Relaxed structures: F-43m ZnSe(110) on Pcca BiGaO3(001)

4 cells of ZnSe(110) on 3 of BiGaO3(001), with [001] along [100]; the film is strained by −3.4% and −4.1% in the plane and +3.1% along its normal. The learned potential PET-MAD placed the film on the substrate, for up to three pairs of terminations. DFT then relaxed up to 6 Å on each side of the interface, with the rest of the substrate held and the rest of the film rigid, and the same atoms of each slab alone.

The interface (24 Bi, 24 Ga, 72 O, 40 Se and 40 Zn atoms), relaxed in r2SCAN+rVV10:
200
Lattice="0 5.4134 0 -15.4294 0 0 0 0 53.76" pbc="T T F"
O -12.032 3.028 7.006
O -6.889 3.028 7.006
O -1.746 3.028 7.006
Bi -10.56 4.145 8.017
Bi -5.417 4.145 8.017
Bi -0.274 4.145 8.017
Ga -12.72 2.04 8.347
Ga -7.577 2.04 8.347
Ga -2.434 2.04 8.347
O -14.514 2.176 8.664
O -9.371 2.176 8.664
O -4.228 2.176 8.664
O -11.798 0.543 8.936
O -6.655 0.543 8.936
O -1.512 0.543 8.936
O -11.81 3.261 9.632
O -6.667 3.261 9.632
O -1.524 3.261 9.632
O -14.548 4.848 10.127
O -9.405 4.848 10.127
O -4.262 4.848 10.127
Bi -10.368 1.34 10.434
Bi -5.225 1.34 10.434
Bi -0.081 1.34 10.434
Ga -12.977 4.161 10.777
Ga -7.834 4.161 10.777
Ga -2.691 4.161 10.777
O -13.55 2.678 11.791
O -8.406 2.678 11.791
O -3.263 2.678 11.791
O -12.117 5.403 11.85
O -6.973 5.403 11.85
O -1.83 5.403 11.85
Ga -12.858 1.353 12.903
Ga -7.715 1.353 12.903
Ga -2.572 1.353 12.903
Bi -10.286 4.06 13.168
Bi -5.143 4.06 13.168
Bi 0 4.06 13.168
O -14.242 0.512 13.79
O -9.099 0.512 13.79
O -3.956 0.512 13.79
O -11.473 2.194 13.79
O -6.33 2.194 13.79
O -1.187 2.194 13.79
O -14.242 3.219 14.797
O -9.099 3.219 14.797
O -3.956 3.219 14.797
O -11.473 4.901 14.797
O -6.33 4.901 14.797
O -1.187 4.901 14.797
Bi -10.286 1.353 15.418
Bi -5.143 1.353 15.418
Bi 0 1.353 15.418
Ga -12.858 4.06 15.684
Ga -7.715 4.06 15.684
Ga -2.572 4.06 15.684
O -13.576 0 16.763
O -8.432 0 16.763
O -3.289 0 16.763
O -12.14 2.707 16.763
O -6.997 2.707 16.763
O -1.854 2.707 16.763
Ga -12.858 1.353 17.842
Ga -7.715 1.353 17.842
Ga -2.572 1.353 17.842
Bi -10.286 4.06 18.107
Bi -5.143 4.06 18.107
Bi 0 4.06 18.107
O -11.473 0.512 18.729
O -6.33 0.512 18.729
O -1.187 0.512 18.729
O -14.242 2.194 18.729
O -9.099 2.194 18.729
O -3.956 2.194 18.729
O -11.473 3.219 19.736
O -6.33 3.219 19.736
O -1.187 3.219 19.736
O -14.242 4.901 19.736
O -9.099 4.901 19.736
O -3.956 4.901 19.736
Bi -10.286 1.353 20.357
Bi -5.143 1.353 20.357
Bi 0 1.353 20.357
Ga -12.858 4.06 20.622
Ga -7.715 4.06 20.622
Ga -2.572 4.06 20.622
O -13.636 2.69 21.65
O -8.464 2.679 21.638
O -3.282 2.669 21.676
O -7.017 5.384 21.714
O -1.924 5.336 21.834
O -12.177 5.365 21.759
Ga -12.769 1.464 22.714
Ga -7.602 1.451 22.715
Ga -2.474 1.459 22.826
Bi -10.209 4.092 22.977
Bi -5.04 4.12 23.011
Bi -0.117 4.111 23.207
O -11.204 2.202 23.336
O -6.035 2.209 23.305
O -0.918 2.153 23.511
O -8.757 0.546 23.851
O -13.871 0.577 23.939
O -3.619 0.565 23.987
O -8.799 3.239 24.526
O -3.73 3.26 24.537
O -13.958 3.281 24.655
O -11.158 4.858 24.736
O -6.124 4.966 24.706
O -1.041 4.821 25.01
Ga -12.927 4.749 25.065
Ga -7.883 4.73 25.107
Ga -2.842 4.702 25.297
Bi -5.068 1.544 25.41
Bi -10.074 1.551 25.424
Bi -14.987 1.593 25.646
O -13.265 0.416 26.511
O -8.513 0.374 26.463
O -3.807 0.178 26.579
Se -6.645 3.326 27.827
Se -2.741 2.963 27.862
Se -10.62 3.43 27.924
Se -14.378 3.206 28.084
Zn -4.572 4.572 28.076
Zn -8.597 4.764 28.14
Zn -12.607 4.866 28.116
Zn -0.973 4.294 28.587
Zn -6.664 2.128 29.938
Zn -10.54 2.194 29.996
Se -4.794 0.568 30.061
Se -8.618 0.721 30.105
Zn -2.889 1.986 30.086
Se -0.905 0.604 30.187
Se -12.412 0.657 30.165
Zn -14.362 2.002 30.17
Se -6.688 3.31 32.113
Se -2.854 3.308 32.136
Zn -8.585 4.796 32.132
Se -14.39 3.339 32.181
Se -10.507 3.341 32.155
Zn -12.433 4.742 32.185
Zn -0.92 4.711 32.223
Zn -4.786 4.762 32.157
Se -12.467 0.633 34.219
Se -8.61 0.633 34.219
Se -4.752 0.633 34.219
Se -0.895 0.633 34.219
Zn -14.396 2.053 34.219
Zn -10.539 2.053 34.219
Zn -6.681 2.053 34.219
Zn -2.824 2.053 34.219
Se -14.396 3.34 36.277
Se -10.538 3.34 36.277
Se -6.681 3.34 36.277
Se -2.824 3.34 36.277
Zn -12.467 4.759 36.277
Zn -8.61 4.759 36.277
Zn -4.753 4.759 36.277
Zn -0.895 4.759 36.277
Se -12.467 0.633 38.335
Se -8.61 0.633 38.335
Se -4.752 0.633 38.335
Se -0.895 0.633 38.335
Zn -14.396 2.053 38.335
Zn -10.539 2.053 38.335
Zn -6.681 2.053 38.335
Zn -2.824 2.053 38.335
Se -14.396 3.34 40.393
Se -10.538 3.34 40.393
Se -6.681 3.34 40.393
Se -2.824 3.34 40.393
Zn -12.467 4.759 40.393
Zn -8.61 4.759 40.393
Zn -4.753 4.759 40.393
Zn -0.895 4.759 40.393
Zn -14.395 2.033 42.413
Zn -10.538 2.033 42.413
Zn -6.681 2.033 42.413
Zn -2.823 2.033 42.413
Se -12.467 0.606 42.477
Se -8.61 0.606 42.477
Se -4.753 0.606 42.477
Se -0.895 0.606 42.477
Se -14.399 3.347 44.455
Se -10.541 3.347 44.455
Se -6.684 3.347 44.455
Se -2.827 3.347 44.455
Zn -12.469 4.784 44.612
Zn -8.612 4.784 44.612
Zn -4.755 4.784 44.612
Zn -0.897 4.784 44.612
Zn -14.404 1.638 46.09
Zn -10.547 1.638 46.09
Zn -6.69 1.638 46.09
Zn -2.832 1.638 46.09
Se -12.474 0.485 46.766
Se -8.617 0.485 46.766
Se -4.76 0.485 46.766
Se -0.902 0.485 46.766

The strained slab of F-43m ZnSe(110) alone (40 Se and 40 Zn atoms), relaxed in r2SCAN+rVV10:
80
Lattice="0 5.4134 0 -15.4294 0 0 0 0 32" pbc="T T F"
Se -14.395 3.17 6.541
Se -10.538 3.172 6.542
Se -6.68 3.169 6.541
Se -2.823 3.17 6.54
Zn -12.468 4.326 7.213
Zn -8.61 4.324 7.213
Zn -4.753 4.325 7.213
Zn -0.896 4.325 7.213
Zn -14.391 2.059 8.696
Zn -10.533 2.059 8.696
Zn -6.676 2.059 8.696
Zn -2.819 2.059 8.696
Se -12.463 0.621 8.849
Se -8.605 0.62 8.849
Se -4.749 0.621 8.849
Se -0.891 0.622 8.849
Se -14.39 3.296 10.83
Se -10.533 3.296 10.83
Se -6.676 3.296 10.83
Se -2.82 3.296 10.83
Zn -12.461 4.723 10.892
Zn -8.604 4.722 10.892
Zn -4.747 4.723 10.892
Zn -0.89 4.723 10.892
Se -12.462 0.617 12.913
Se -8.605 0.617 12.913
Se -4.748 0.617 12.913
Se -0.89 0.617 12.913
Zn -14.391 2.037 12.913
Zn -10.534 2.037 12.913
Zn -6.677 2.037 12.913
Zn -2.819 2.037 12.913
Se -14.391 3.324 14.971
Se -10.534 3.324 14.971
Se -6.676 3.324 14.971
Se -2.819 3.324 14.971
Zn -12.463 4.743 14.971
Zn -8.605 4.743 14.971
Zn -4.748 4.743 14.971
Zn -0.891 4.743 14.971
Se -12.462 0.617 17.029
Se -8.605 0.617 17.029
Se -4.748 0.617 17.029
Se -0.89 0.617 17.029
Zn -14.391 2.037 17.029
Zn -10.534 2.037 17.029
Zn -6.677 2.037 17.029
Zn -2.819 2.037 17.029
Se -14.391 3.324 19.087
Se -10.534 3.324 19.087
Se -6.676 3.324 19.087
Se -2.819 3.324 19.087
Zn -12.463 4.743 19.087
Zn -8.605 4.743 19.087
Zn -4.748 4.743 19.087
Zn -0.891 4.743 19.087
Zn -14.391 2.017 21.107
Zn -10.533 2.017 21.107
Zn -6.676 2.017 21.107
Zn -2.818 2.017 21.107
Se -12.463 0.59 21.171
Se -8.605 0.59 21.171
Se -4.748 0.59 21.171
Se -0.89 0.59 21.171
Se -14.394 3.331 23.149
Se -10.537 3.331 23.149
Se -6.679 3.331 23.149
Se -2.822 3.331 23.149
Zn -12.465 4.768 23.306
Zn -8.607 4.768 23.306
Zn -4.75 4.768 23.306
Zn -0.893 4.768 23.306
Zn -14.4 1.622 24.784
Zn -10.542 1.622 24.784
Zn -6.685 1.622 24.784
Zn -2.828 1.622 24.784
Se -12.47 0.469 25.46
Se -8.612 0.469 25.46
Se -4.755 0.469 25.46
Se -0.898 0.469 25.46
